Relaxed structures: R-3m LaCuO2(01-12) on P63mc CdSe(10-10)

4 cells of LaCuO2(01-12) on 3 of CdSe(10-10), with [20-2-1] along [0001]; the film is strained by +3.4% and −4.6% in the plane and +0.1% along its normal. The learned potential PET-MAD placed the film on the substrate, for up to three pairs of terminations. DFT then relaxed up to 6 Å on each side of the interface, with the rest of the substrate held and the rest of the film rigid, and the same atoms of each slab alone.

The interface (36 Cd, 24 Cu, 24 La, 48 O and 36 Se atoms), relaxed in r2SCAN+rVV10:
168
Lattice="0 7.0487 0 -12.9854 0 0 0 0 51.84" pbc="T T F"
Se -10.822 4.154 6.623
Se -6.494 4.154 6.623
Se -2.165 4.154 6.623
Cd -10.818 6.536 7.46
Cd -6.49 6.536 7.46
Cd -2.161 6.536 7.46
Cd -8.657 3.524 7.971
Cd -4.328 3.524 7.971
Cd 0 3.524 7.971
Se -8.656 0.805 8.091
Se -4.327 0.805 8.091
Se 0.001 0.805 8.091
Se -8.658 4.354 10.525
Se -4.329 4.354 10.525
Se -0.001 4.354 10.525
Cd -8.656 7.003 10.61
Cd -4.328 7.003 10.61
Cd 0.001 7.003 10.61
Se -10.821 0.87 11.803
Se -6.493 0.87 11.803
Se -2.164 0.87 11.803
Cd -10.821 3.523 11.803
Cd -6.493 3.523 11.803
Cd -2.164 3.523 11.803
Se -10.821 4.394 14.302
Se -6.493 4.394 14.302
Se -2.164 4.394 14.302
Cd -10.821 7.047 14.302
Cd -6.493 7.047 14.302
Cd -2.164 7.047 14.302
Se -8.657 0.87 15.551
Se -4.329 0.87 15.551
Se 0 0.87 15.551
Cd -8.657 3.523 15.551
Cd -4.329 3.523 15.551
Cd 0 3.523 15.551
Se -8.657 4.394 18.05
Se -4.329 4.394 18.05
Se 0 4.394 18.05
Cd -8.657 7.047 18.05
Cd -4.329 7.047 18.05
Cd 0 7.047 18.05
Se -10.821 0.87 19.3
Se -6.493 0.87 19.3
Se -2.164 0.87 19.3
Cd -10.821 3.523 19.3
Cd -6.493 3.523 19.3
Cd -2.164 3.523 19.3
Se -10.821 4.394 21.799
Se -6.493 4.394 21.799
Se -2.164 4.394 21.799
Cd -10.821 7.047 21.799
Cd -6.493 7.047 21.799
Cd -2.164 7.047 21.799
Se -4.338 0.863 23.002
Se -0.007 0.909 22.968
Cd -4.318 3.498 22.995
Se -8.645 0.849 23.053
Cd -8.637 3.515 23.079
Cd -0.027 3.552 23.065
Cd -4.386 0.007 25.483
Cd -0.088 0.109 25.489
Se -4.29 4.377 25.476
Cd -8.588 6.968 25.542
Se -0.106 4.483 25.562
Se -8.45 4.27 25.687
Cd -10.839 3.367 26.078
Se -10.827 0.857 26.562
Cd -6.172 2.965 26.576
Se -2.246 0.942 26.701
Se -6.479 0.418 26.998
Cd -2.235 3.582 26.951
O -5.896 3.254 28.771
O -2.732 4.738 28.855
O -12.516 6.489 29.213
O -9.142 1.277 29.434
La -5.038 5.358 29.38
Cu -4.951 1.837 29.452
La -8.207 3.305 29.542
La -11.406 1.431 29.614
Cu -1.776 3.385 29.597
Cu -11.521 5.073 29.58
La -1.711 6.843 29.559
Cu -8.207 6.882 29.809
O -10.514 3.677 30.038
O -4.059 0.394 30.086
O -0.787 1.99 30.156
O -7.252 5.418 30.174
O -4.856 5.141 31.754
O -8.209 3.268 31.92
O -11.419 1.546 32.028
O -1.752 6.841 31.969
Cu -3.937 3.75 32.449
La -4.048 0.265 32.517
Cu -7.294 1.851 32.547
La -10.513 3.727 32.531
Cu -10.428 0.163 32.623
La -0.752 1.922 32.578
La -7.166 5.338 32.594
Cu -0.802 5.444 32.592
O -6.336 0.484 33.203
O -3.066 2.36 33.196
O -12.805 4.069 33.203
O -9.478 5.797 33.195
O -3.949 0.079 34.998
O -0.703 1.841 34.998
O -10.442 3.603 34.998
O -7.195 5.365 34.998
Cu -12.747 0.439 35.651
La -6.255 0.437 35.651
Cu -9.501 2.201 35.651
La -3.008 2.199 35.651
La -12.747 3.962 35.651
Cu -6.254 3.963 35.651
La -9.501 5.724 35.651
Cu -3.008 5.726 35.651
O -8.563 0.796 36.301
O -5.316 2.558 36.301
O -2.07 4.32 36.301
O -11.809 6.082 36.301
O -6.222 0.256 38.089
O -2.976 2.019 38.089
O -12.715 3.781 38.089
O -9.469 5.543 38.089
La -8.528 0.615 38.741
Cu -2.035 0.617 38.742
Cu -11.774 2.379 38.742
La -5.282 2.377 38.741
Cu -8.528 4.141 38.742
La -2.035 4.139 38.741
La -11.774 5.902 38.741
Cu -5.281 5.903 38.742
O -10.836 0.974 39.392
O -7.59 2.736 39.392
O -4.343 4.498 39.392
O -1.097 6.26 39.392
O -8.501 0.541 41.167
O -5.255 2.303 41.167
O -2.008 4.066 41.167
O -11.747 5.828 41.167
La -10.784 0.883 41.833
Cu -4.301 0.907 41.784
La -7.537 2.645 41.833
Cu -1.055 2.669 41.784
Cu -10.794 4.431 41.784
La -4.291 4.407 41.833
Cu -7.547 6.193 41.784
La -1.045 6.17 41.833
O -0.109 1.281 42.439
O -9.848 3.043 42.439
O -6.602 4.805 42.439
O -3.356 6.568 42.439
O -10.794 0.889 44.249
O -7.548 2.651 44.249
O -4.301 4.413 44.249
O -1.055 6.175 44.249
Cu -6.572 1.221 44.737
Cu -3.326 2.983 44.737
Cu -0.079 4.745 44.737
Cu -9.818 6.507 44.737
La -0.153 1.327 44.805
La -9.892 3.089 44.805
La -6.645 4.852 44.805
La -3.399 6.614 44.805
O -2.378 1.571 45.278
O -12.117 3.333 45.278
O -8.87 5.095 45.278
O -5.624 6.857 45.278

The strained slab of R-3m LaCuO2(01-12) alone (24 Cu, 24 La and 48 O atoms), relaxed in r2SCAN+rVV10:
96
Lattice="0 7.0487 0 -12.9854 0 0 0 0 30.24" pbc="T T F"
O -9.169 1.278 6.996
O -5.95 3.023 7
O -2.676 4.8 6.996
O -12.442 6.55 6.997
La -11.395 1.481 7.525
Cu -5.01 1.608 7.543
La -8.174 3.291 7.496
Cu -1.724 3.394 7.54
La -4.901 5.001 7.529
Cu -11.502 5.135 7.542
La -1.681 6.813 7.497
Cu -8.216 6.92 7.539
O -4.033 0.183 8.027
O -0.756 1.962 8.026
O -10.526 3.709 8.027
O -7.248 5.489 8.024
O -11.44 1.547 9.89
O -8.195 3.319 9.863
O -4.948 5.072 9.893
O -1.703 6.841 9.864
Cu -10.496 0.159 10.524
La -4.021 0.188 10.477
Cu -7.25 1.929 10.502
La -0.774 1.953 10.476
La -10.513 3.711 10.478
Cu -4.003 3.684 10.527
La -7.269 5.48 10.475
Cu -0.758 5.451 10.502
O -6.31 0.539 11.133
O -3.059 2.291 11.137
O -12.802 4.061 11.133
O -9.553 5.815 11.137
O -3.966 0.084 12.925
O -0.719 1.846 12.925
O -10.458 3.608 12.925
O -7.212 5.371 12.925
Cu -12.764 0.445 13.578
La -6.271 0.443 13.578
Cu -9.517 2.207 13.578
La -3.025 2.205 13.578
La -12.764 3.967 13.578
Cu -6.271 3.969 13.578
La -9.518 5.729 13.578
Cu -3.025 5.731 13.578
O -8.579 0.801 14.229
O -5.333 2.564 14.229
O -2.087 4.326 14.229
O -11.826 6.088 14.229
O -6.239 0.262 16.016
O -2.993 2.024 16.016
O -12.732 3.786 16.016
O -9.485 5.548 16.016
La -8.545 0.621 16.668
Cu -2.052 0.622 16.669
Cu -11.791 2.385 16.669
La -5.298 2.383 16.668
Cu -8.544 4.147 16.669
La -2.052 4.145 16.668
La -11.791 5.907 16.668
Cu -5.298 5.909 16.669
O -10.853 0.979 17.319
O -7.606 2.741 17.319
O -4.36 4.504 17.319
O -1.114 6.266 17.319
O -8.518 0.547 19.094
O -5.271 2.309 19.094
O -2.025 4.071 19.094
O -11.764 5.833 19.094
Cu -4.318 0.912 19.711
Cu -1.071 2.675 19.711
Cu -10.81 4.437 19.711
Cu -7.564 6.199 19.711
La -10.801 0.889 19.76
La -7.554 2.651 19.76
La -4.308 4.413 19.76
La -1.062 6.175 19.76
O -0.126 1.287 20.366
O -9.865 3.049 20.366
O -6.619 4.811 20.366
O -3.372 6.573 20.366
O -10.811 0.894 22.176
O -7.564 2.656 22.176
O -4.318 4.418 22.176
O -1.072 6.181 22.176
Cu -6.589 1.226 22.664
La -0.169 1.333 22.732
Cu -3.342 2.988 22.664
La -9.908 3.095 22.732
Cu -0.096 4.75 22.664
La -6.662 4.857 22.732
Cu -9.835 6.513 22.664
La -3.416 6.619 22.732
O -2.394 1.576 23.205
O -12.133 3.339 23.205
O -8.887 5.101 23.205
O -5.641 6.863 23.205
